Relaxed surfaces of Ba9La2Ti12O36 (P3m1)

Miller indices refer to the conventional cell with roughly a = 11.3 Å, c = 6.9 Å. A slab's termination, or an adsorbate's site, needn't be the most stable one. Unless it was free, the lattice is the bulk crystal's, which may come from another functional.

A (10-10) slab (18 Ba, 4 La, 72 O and 24 Ti atoms), relaxed in r2SCAN with the first 63 atoms held:
118
Lattice="6.9248 0 0 0 11.253 0 0 0 35.3648" pbc="T T F"
O 4.531 4.204 12.844
O 4.531 7.049 12.844
O 4.512 1.356 12.872
O 4.512 9.897 12.872
Ba 2.295 2.835 13.634
Ti 5.868 2.905 13.594
Ti 5.868 8.348 13.594
Ba 2.295 8.418 13.634
O 2.222 0 13.679
O 2.307 5.626 13.713
O 6.75 1.372 14.479
O 6.869 4.166 14.501
O 6.869 7.087 14.501
O 6.75 9.881 14.479
Ti 1.239 5.626 15.193
Ti 1.201 0 15.271
La 4.745 0 15.271
O 4.512 2.756 15.297
Ba 4.648 5.626 15.26
O 4.512 8.497 15.297
O 2.222 1.379 16.068
O 2.226 4.272 16.14
O 2.226 6.981 16.14
O 2.222 9.874 16.068
O 6.75 0 16.856
Ti 3.513 2.804 16.891
Ba 6.921 2.816 16.897
O 6.864 5.626 16.945
Ti 3.513 8.449 16.891
Ba 6.921 8.437 16.897
O 4.512 1.401 17.645
O 4.512 9.852 17.645
O 4.463 4.24 17.719
O 4.463 7.013 17.719
Ba 2.295 0 18.546
O 2.226 2.888 18.536
La 2.37 5.626 18.52
Ti 5.875 5.626 18.52
O 2.226 8.365 18.536
Ti 5.868 0 18.626
O 6.869 1.416 19.265
O 6.864 4.262 19.308
O 6.864 6.991 19.308
O 6.869 9.837 19.265
O 4.531 0 20.126
Ba 4.648 2.803 20.15
O 4.463 5.626 20.121
Ba 4.648 8.449 20.15
Ti 1.239 2.746 20.183
Ti 1.239 8.507 20.183
O 2.307 1.463 20.923
O 2.226 4.243 20.883
O 2.226 7.01 20.883
O 2.307 9.79 20.923
Ti 3.606 0 21.768
O 6.869 2.876 21.794
Ti 3.513 5.626 21.778
Ba 6.921 5.626 21.765
O 6.869 8.377 21.794
O 4.531 1.422 22.589
O 4.512 4.271 22.617
O 4.512 6.982 22.617
O 4.531 9.831 22.589
O 4.495 0.001 7.819
O 5.005 5.627 7.779
Ba 2.573 5.628 8.583
O 2.483 2.607 8.889
O 2.483 8.644 8.888
La 2.46 0.001 8.998
Ti 5.827 0 9.002
Ti 6.017 5.627 9.177
O 0.033 1.376 9.392
O 0.149 4.143 9.382
O 0.149 7.11 9.383
O 0.033 9.876 9.393
Ti 1.352 2.886 10.226
Ti 1.352 8.368 10.225
O 4.607 0 10.418
Ba 4.726 2.851 10.428
O 4.638 5.626 10.43
Ba 4.726 8.402 10.428
O 2.402 4.193 11.112
O 2.402 7.059 11.112
O 2.283 1.329 11.161
O 2.283 9.924 11.161
Ti 3.513 5.627 12.043
Ba 0.018 0 12.066
Ti 3.455 0 12.129
O 6.85 2.726 12.065
O 6.85 8.527 12.066
Ti 5.875 2.704 23.33
Ba 2.234 2.751 23.334
Ba 2.234 8.502 23.334
Ti 5.875 8.549 23.33
O 2.363 0 23.452
O 2.328 5.626 23.486
O 6.786 4.238 24.171
O 6.787 7.015 24.171
O 6.854 1.495 24.277
O 6.854 9.758 24.278
La 4.678 5.627 24.731
Ba 4.574 0 24.991
Ti 1.093 0 25.15
O 4.548 2.972 25.072
O 4.548 8.281 25.071
Ti 0.993 5.626 25.18
O 2.248 1.399 25.933
O 2.247 9.853 25.933
O 2.119 4.267 26.023
O 2.12 6.985 26.024
Ti 3.276 2.86 26.405
O 6.536 5.627 26.37
Ti 3.276 8.393 26.404
O 6.824 0.001 26.476
Ba 6.681 2.794 26.839
Ba 6.681 8.457 26.839
O 4.274 2.771 27.799
O 4.274 8.483 27.799

A (10-10) slab (18 Ba, 4 La, 72 O and 24 Ti atoms), relaxed in r2SCAN with the first 78 atoms held:
118
Lattice="6.9248 0 0 0 11.253 0 0 0 37.7421" pbc="T T F"
Ti 3.513 0 12.822
Ba 6.921 0 12.809
O 6.869 2.75 12.838
Ti 3.606 5.626 12.812
O 6.869 8.503 12.838
O 4.531 4.204 13.633
O 4.531 7.049 13.633
O 4.512 1.356 13.661
O 4.512 9.897 13.661
Ba 2.295 2.835 14.424
Ti 5.868 2.905 14.383
Ti 5.868 8.348 14.383
Ba 2.295 8.418 14.424
O 2.222 0 14.468
O 2.307 5.626 14.502
O 6.75 1.372 15.268
O 6.869 4.166 15.29
O 6.869 7.087 15.29
O 6.75 9.881 15.268
Ti 1.239 5.626 15.983
Ba 4.648 5.626 16.049
Ti 1.201 0 16.061
La 4.745 0 16.061
O 4.512 2.756 16.087
O 4.512 8.497 16.087
O 2.222 1.379 16.857
O 2.226 4.272 16.929
O 2.226 6.981 16.929
O 2.222 9.874 16.857
O 6.75 0 17.645
Ti 3.513 2.804 17.68
Ba 6.921 2.816 17.686
O 6.864 5.626 17.734
Ti 3.513 8.449 17.68
Ba 6.921 8.437 17.686
O 4.512 1.401 18.435
O 4.512 9.852 18.435
O 4.463 4.24 18.509
O 4.463 7.013 18.509
Ba 2.295 0 19.335
O 2.226 2.888 19.326
La 2.37 5.626 19.309
Ti 5.875 5.626 19.309
O 2.226 8.365 19.326
Ti 5.868 0 19.415
O 6.869 1.416 20.054
O 6.864 4.262 20.097
O 6.864 6.991 20.097
O 6.869 9.837 20.054
O 4.531 0 20.915
Ba 4.648 2.803 20.939
O 4.463 5.626 20.91
Ba 4.648 8.449 20.939
Ti 1.239 2.746 20.972
Ti 1.239 8.507 20.972
O 2.307 1.463 21.713
O 2.226 4.243 21.672
O 2.226 7.01 21.672
O 2.307 9.79 21.713
Ti 3.606 0 22.558
O 6.869 2.876 22.583
Ti 3.513 5.626 22.568
Ba 6.921 5.626 22.554
O 6.869 8.377 22.583
O 4.531 1.422 23.379
O 4.512 4.271 23.406
O 4.512 6.982 23.406
O 4.531 9.831 23.379
Ti 5.868 2.721 24.129
Ti 5.868 8.532 24.129
O 2.307 0 24.247
Ba 2.295 2.791 24.169
O 2.222 5.626 24.213
Ba 2.295 8.462 24.169
O 6.869 1.46 25.035
O 6.75 4.254 25.014
O 6.75 6.999 25.014
O 6.869 9.793 25.035
O 5.152 5.626 8.542
Ba 2.677 5.626 9.091
O 2.479 3.109 9.747
O 2.479 8.144 9.747
Ti 6.017 5.626 10.037
O 6.897 4.022 10.305
O 6.897 7.231 10.305
Ba 4.653 2.615 11.063
O 4.531 5.626 11.148
Ba 4.653 8.638 11.063
Ti 1.447 3.071 11.187
Ti 1.447 8.182 11.187
O 4.61 0 11.359
O 2.196 1.48 11.998
O 2.196 9.773 11.998
O 2.359 4.283 12.115
O 2.359 6.97 12.115
Ti 1.122 0 25.636
Ba 4.584 0 25.747
Ti 1.253 5.626 25.69
La 4.626 5.626 25.742
O 4.493 2.733 25.757
O 4.493 8.52 25.757
O 2.136 4.23 26.64
O 2.136 7.023 26.64
O 2.121 1.369 26.799
O 2.121 9.884 26.799
O 6.685 0 27.314
Ti 3.617 2.91 27.328
Ti 3.617 8.343 27.328
Ba 6.876 2.853 27.526
Ba 6.876 8.4 27.526
O 4.658 4.253 27.788
O 4.658 7 27.788
O 4.284 1.487 28.423
O 4.284 9.766 28.423
La 2.308 0 28.722
Ti 6.091 0 29.016
O 0.254 1.307 29.542
O 0.254 9.946 29.542

A (02-21) slab (27 Ba, 6 La, 108 O and 36 Ti atoms), relaxed in r2SCAN with the first 82 atoms held:
177
Lattice="11.253 0 0 -5.6265 16.9347 0 0 0 27.7166" pbc="T T F"
O 5.626 2.702 11.742
O 5.626 8.434 11.736
O -2.87 11.238 11.73
O 2.87 11.238 11.73
O 5.626 13.965 11.743
O 0 14.109 11.736
Ba 0 0.022 11.782
La 5.626 0.069 11.847
O 0 2.761 11.777
Ba 2.803 2.87 11.824
Ba 8.449 2.87 11.824
O 2.876 5.632 11.758
O 8.377 5.632 11.758
Ba 5.626 5.659 11.811
Ba -2.791 8.467 11.814
O 0 8.523 11.757
Ba 2.791 8.467 11.814
Ba 0 11.327 11.838
Ba -2.811 14.129 11.808
Ba 2.811 14.129 11.808
O -2.738 16.896 11.75
O 2.738 16.896 11.75
La 5.626 11.413 11.885
O 4.24 1.32 13.706
O 7.013 1.32 13.706
O -1.422 9.842 13.747
O 1.422 9.842 13.747
O 4.271 9.842 13.713
O 6.982 9.842 13.713
O 4.254 12.597 13.687
O 6.999 12.597 13.687
O -1.46 12.707 13.737
O 1.46 12.707 13.737
O -1.355 15.517 13.71
O 1.355 15.517 13.71
Ti 2.804 0.066 13.837
Ti 8.449 0.066 13.837
O 1.401 1.317 13.794
O 9.852 1.317 13.794
Ti 0 2.991 13.772
O 1.416 4.177 13.826
O 4.262 4.197 13.788
O 6.991 4.197 13.788
O 9.837 4.177 13.826
Ti 2.746 5.764 13.82
Ti 8.507 5.764 13.82
O 4.243 6.975 13.816
O 7.01 6.975 13.816
O -1.463 7.064 13.83
O 1.463 7.064 13.83
Ti 5.626 8.542 13.824
Ti 5.626 14.178 13.83
O -4.247 15.472 13.767
O 4.247 15.472 13.767
Ti 5.626 2.935 13.863
Ti 0 8.612 13.886
Ti -2.721 11.366 13.903
Ti 2.721 11.366 13.903
Ti 0 14.164 13.916
O 0 2.693 15.728
O 5.626 2.838 15.721
O 2.888 5.624 15.735
O 8.365 5.624 15.735
O 5.626 8.365 15.727
O -2.876 11.296 15.743
O 2.876 11.296 15.743
O 5.626 14.097 15.721
O 0 14.186 15.742
O -2.87 16.901 15.715
O 2.87 16.901 15.715
Ba 5.626 0.056 15.823
Ba 2.816 2.857 15.793
Ba 8.437 2.857 15.793
Ba 0 5.685 15.767
La 5.626 5.732 15.832
O 0 8.424 15.762
Ba -2.803 8.533 15.809
Ba 2.803 8.533 15.809
Ba 5.626 11.322 15.796
Ba -2.791 14.131 15.799
Ba 2.791 14.131 15.799
La 0 0.142 15.87
La 5.626 5.652 7.859
O 5.633 3.463 8.43
O 5.618 7.793 8.508
O 3.856 5.605 9.239
O 7.396 5.619 9.239
O 1.366 4.071 9.72
O 9.881 4.07 9.72
O -1.379 7.212 9.705
O 1.384 7.212 9.705
O 4.189 1.268 9.814
O 7.062 1.266 9.817
O 1.412 1.352 9.842
O 9.842 1.354 9.842
Ti 5.627 2.33 9.761
Ti 5.626 8.966 9.816
O -1.403 9.94 9.809
O 1.405 9.94 9.809
O 4.19 10.025 9.811
O 7.067 10.021 9.807
O -1.432 12.719 9.799
O 1.432 12.718 9.799
O 4.268 12.708 9.84
O 6.984 12.706 9.841
O -4.196 15.515 9.803
O 4.198 15.516 9.803
Ti -2.667 11.347 9.932
Ti 2.668 11.348 9.933
Ti 5.627 13.952 9.905
Ti -0.001 14.225 9.946
O -1.364 15.532 9.861
O 1.368 15.532 9.861
Ti -2.928 16.83 9.932
Ti 2.925 16.827 9.933
Ti -0.003 2.716 9.961
Ti 2.242 5.641 9.998
Ti 9.01 5.644 9.997
Ti 0.002 8.556 9.978
O 1.358 1.327 17.685
O 9.895 1.327 17.685
O 4.278 4.294 17.698
O 6.975 4.294 17.698
O 4.263 7.047 17.744
O 6.99 7.047 17.744
O 4.152 1.491 17.81
O 7.101 1.491 17.81
O 1.462 4.161 17.786
O 9.791 4.161 17.786
O -1.453 7.098 17.787
O 1.453 7.098 17.787
O 4.281 9.891 17.784
O 6.972 9.892 17.784
Ti -2.698 11.321 17.829
Ti 2.698 11.321 17.829
O 4.27 12.678 17.776
O 6.983 12.678 17.777
Ti 5.626 14.162 17.844
O -4.264 15.517 17.754
O -1.447 15.503 17.802
O 1.447 15.503 17.802
O 4.264 15.516 17.754
Ti 0 2.884 17.91
Ti 5.626 2.869 17.946
Ti 2.746 5.642 17.912
Ti 8.507 5.642 17.912
Ti 0 8.397 17.907
Ti 5.627 8.477 17.869
O -1.476 9.885 17.872
O 1.476 9.885 17.872
O -1.475 12.725 17.878
O 1.475 12.725 17.878
Ti 0 14.246 17.95
Ti 2.894 0.07 17.953
Ti 8.359 0.07 17.953
La 5.626 11.327 19.338
Ba 0 11.302 19.628
O 2.654 0.031 19.727
O 8.599 0.031 19.727
O 0 2.633 19.694
O 5.627 3.043 19.732
O 2.967 5.63 19.698
O 8.286 5.63 19.698
Ba 5.626 5.703 19.705
Ba -2.77 8.454 19.737
Ba 2.77 8.455 19.737
O 0 8.61 19.704
O 5.627 8.579 19.745
O -3.028 11.299 19.728
O 3.028 11.299 19.728
O 0 14 19.729
O 5.626 13.968 19.733
Ba -2.792 14.156 19.742
Ba 2.792 14.156 19.742
Ba -5.626 16.932 19.697
Ba 2.806 2.86 19.775
Ba 8.447 2.86 19.775

A (11-20) slab (18 Ba, 4 La, 72 O and 24 Ti atoms), relaxed in r2SCAN with the first 47 atoms held:
118
Lattice="6.9248 0 0 0 19.4907 0 0 0 27.1028" pbc="T T F"
Ti 5.868 11.316 12.043
O 6.869 0.026 12.073
O 4.512 3.274 12.078
Ti 3.513 4.868 12.127
Ba 6.921 4.874 12.138
Ba 4.648 8.127 12.126
Ti 1.239 8.16 12.068
Ba 2.295 11.357 12.113
Ti 3.513 14.613 12.144
Ba 6.921 14.62 12.133
O 2.226 16.259 12.061
Ba 4.648 17.872 12.145
Ba 2.295 1.611 12.158
Ti 5.868 1.571 12.228
O 2.226 6.513 12.21
O 6.869 9.771 12.198
O 4.512 13.02 12.193
Ti 1.239 17.906 12.203
O 4.531 0.821 13.526
O 6.869 2.478 13.488
O 4.512 15.368 13.548
O 6.869 16.987 13.533
O 2.307 18.646 13.485
O 2.226 4.117 13.594
O 4.463 5.696 13.562
O 6.864 7.285 13.584
O 2.226 8.86 13.565
O 4.512 10.594 13.593
O 6.75 12.201 13.576
O 2.222 13.79 13.569
Ti 3.606 0 14.949
O 2.307 1.69 14.949
Ti 1.239 3.17 14.949
Ba 4.648 3.237 14.949
O 6.864 4.922 14.949
La 2.37 6.497 14.949
Ti 5.875 6.497 14.949
O 4.463 8.098 14.949
Ba 6.921 9.742 14.949
Ti 3.513 9.755 14.949
O 2.222 11.401 14.949
Ti 1.201 12.994 14.949
La 4.745 12.994 14.949
O 6.75 14.579 14.949
Ba 2.295 16.268 14.949
Ti 5.868 16.349 14.949
O 4.531 17.848 14.949
O 4.512 10.625 8.027
O 0.435 2.997 8.096
O 4.851 1.029 8.221
O 3.146 4.089 8.181
O 0.364 17.115 8.245
O 2.435 14.127 8.297
O 6.311 5.677 8.429
La 5.301 3.362 8.943
Ba 0.189 0.135 9.131
Ti 1.91 3.167 9.064
Ba 2.106 6.474 9.15
O 4.252 8.051 9.067
Ba 4.731 12.967 9.103
O 4.478 17.695 9.093
O 6.807 14.61 9.247
Ti 3.842 0.104 9.329
O 2.434 1.42 9.318
Ti 3.633 9.954 9.29
O 2.284 11.487 9.331
Ti 6.065 16.393 9.286
Ti 1.413 13.138 9.363
Ti 5.545 6.793 9.513
La 2.37 16.266 9.507
O 4.554 5.663 10.624
O 4.398 15.369 10.628
O 2.205 18.495 10.612
O 6.66 2.43 10.733
O 2.138 4.167 10.7
O 6.866 7.303 10.667
O 2.237 8.839 10.743
O 4.587 0.633 10.828
O 4.537 10.552 10.783
O 6.81 12.204 10.757
O 2.167 13.845 10.844
O 6.831 16.985 10.792
O 4.413 5.72 16.208
O 2.191 8.809 16.241
O 6.733 12.155 16.247
O 4.503 15.268 16.209
O 2.251 18.656 16.234
O 6.877 2.46 16.287
O 2.136 4.098 16.376
O 6.752 7.237 16.419
O 4.426 10.489 16.405
O 2.112 13.683 16.437
O 4.414 0.755 16.484
O 6.743 16.895 16.478
Ti 5.961 1.593 17.57
Ti 1.246 18.043 17.565
O 4.412 3.258 17.699
Ti 3.6 4.959 17.659
O 2.106 6.449 17.688
Ti 1.286 8.209 17.696
Ti 5.889 11.483 17.713
O 4.458 12.864 17.664
Ti 3.563 14.748 17.654
O 2.2 16.137 17.696
O 6.756 9.68 17.77
O 6.755 19.374 17.76
Ba 2.261 1.612 17.864
Ba 6.855 4.765 17.941
Ba 4.572 8.103 17.909
Ba 2.248 11.359 17.923
Ba 6.877 14.64 17.918
Ba 4.532 17.866 17.919
O 6.767 2.359 18.925
O 4.575 5.735 18.897
O 2.28 8.944 18.925
O 6.886 12.206 18.937
O 4.584 15.396 18.909
O 2.224 18.664 18.882

A (01-11) slab (18 Ba, 4 La, 72 O and 24 Ti atoms), relaxed in r2SCAN with the first 43 atoms held:
118
Lattice="11.253 0 0 -5.6265 11.9551 0 0 0 27.0896" pbc="T T F"
O 4.254 5.912 11.558
O 6.999 5.912 11.558
O -1.46 5.999 11.643
O 1.46 5.999 11.643
O 5.626 1.242 12.071
O 0 1.286 12.124
Ba 2.803 1.373 12.205
Ba 8.449 1.373 12.205
Ti 5.626 7.355 12.221
Ti 0 7.313 12.297
O 4.247 8.596 12.592
O 7.006 8.596 12.592
O -1.355 8.657 12.554
O 1.355 8.657 12.554
O 2.876 4 13.063
Ba 5.626 4.006 13.122
O 8.377 4 13.063
Ti -2.822 10.014 13.168
Ti 2.822 10.014 13.168
O -4.226 11.208 13.545
O -1.387 11.24 13.462
O 1.387 11.24 13.462
O 4.226 11.208 13.545
O 5.626 6.648 13.976
O 0 6.725 14.025
Ti 0 0.837 14.082
Ti 5.626 0.755 14.149
Ba -2.791 6.654 14.061
Ba 2.791 6.654 14.061
O 1.416 1.938 14.528
O 9.837 1.938 14.528
O 4.262 1.97 14.499
O 6.991 1.97 14.499
O -2.87 9.294 14.905
O 2.87 9.294 14.905
Ba 0 9.342 15.037
Ti 2.746 3.436 15.051
Ti 8.507 3.436 15.051
La 5.626 9.408 15.11
O 4.243 4.579 15.451
O 7.01 4.579 15.451
O -1.463 4.659 15.494
O 1.463 4.659 15.494
O 5.628 7.254 7.759
Ti 0 9.174 8.255
Ba 2.806 2.775 8.45
Ba 8.447 2.774 8.449
O 0 2.748 8.512
O 5.628 3.006 8.479
O -1.447 10.081 8.534
O 1.448 10.08 8.533
Ti 5.627 8.805 8.604
O -4.106 9.863 8.781
O 4.107 9.863 8.781
O 2.937 5.209 9.353
O 8.311 5.209 9.352
Ba 0 5.205 9.478
La 5.63 5.363 9.49
O 0 7.893 9.466
Ti -2.845 11.309 9.475
Ti 2.846 11.308 9.475
O 1.487 0.605 9.695
O 4.198 0.588 9.674
O 7.054 0.587 9.675
O 9.766 0.605 9.695
Ti 5.626 2.135 10.104
Ti 0 2.096 10.231
Ba -2.797 7.879 10.248
Ba 2.798 7.878 10.248
O 5.627 7.965 10.252
O 4.242 3.246 10.721
O 7.011 3.245 10.721
O -1.451 3.263 10.676
O 1.451 3.262 10.677
O -2.679 10.593 11.125
O 2.68 10.592 11.125
Ti 2.756 4.661 11.285
Ti 8.497 4.66 11.287
Ba 5.626 10.711 11.265
La 0.003 10.958 11.401
O 5.642 11.848 15.83
O 5.652 0.007 15.911
Ti 5.616 6.128 16.033
Ba -2.795 11.886 15.953
Ba 2.81 11.913 15.963
Ti -0.016 6.111 16.153
O 4.286 7.43 16.251
O 6.961 7.371 16.312
O -1.442 7.322 16.401
O 1.461 7.297 16.37
O 8.341 2.552 16.765
O 2.907 2.65 16.886
La 5.698 2.969 16.936
Ba -0.06 2.796 17.056
Ti 2.713 8.616 17.114
Ti -2.707 8.692 17.188
O -4.299 9.915 17.255
O 4.346 9.921 17.268
O 1.374 9.951 17.294
O -1.407 10.042 17.389
Ti 5.558 11.422 17.636
O 0.015 5.324 17.728
O 5.514 5.398 17.706
Ti 0.097 11.363 17.719
O 9.877 0.566 18.126
Ba 2.669 5.317 18.141
O 1.366 0.622 18.248
Ba 8.574 5.364 18.206
O 7.058 0.446 18.309
O 4.425 0.786 18.265
Ti 2.855 1.727 18.539
Ti 8.313 2.057 18.624
O 3.017 7.863 18.65
O -3.007 7.911 18.713
Ba 5.63 8.026 18.741
O 6.891 3.138 18.848
O 9.582 3.095 19.186
O 2.76 3.078 19.576
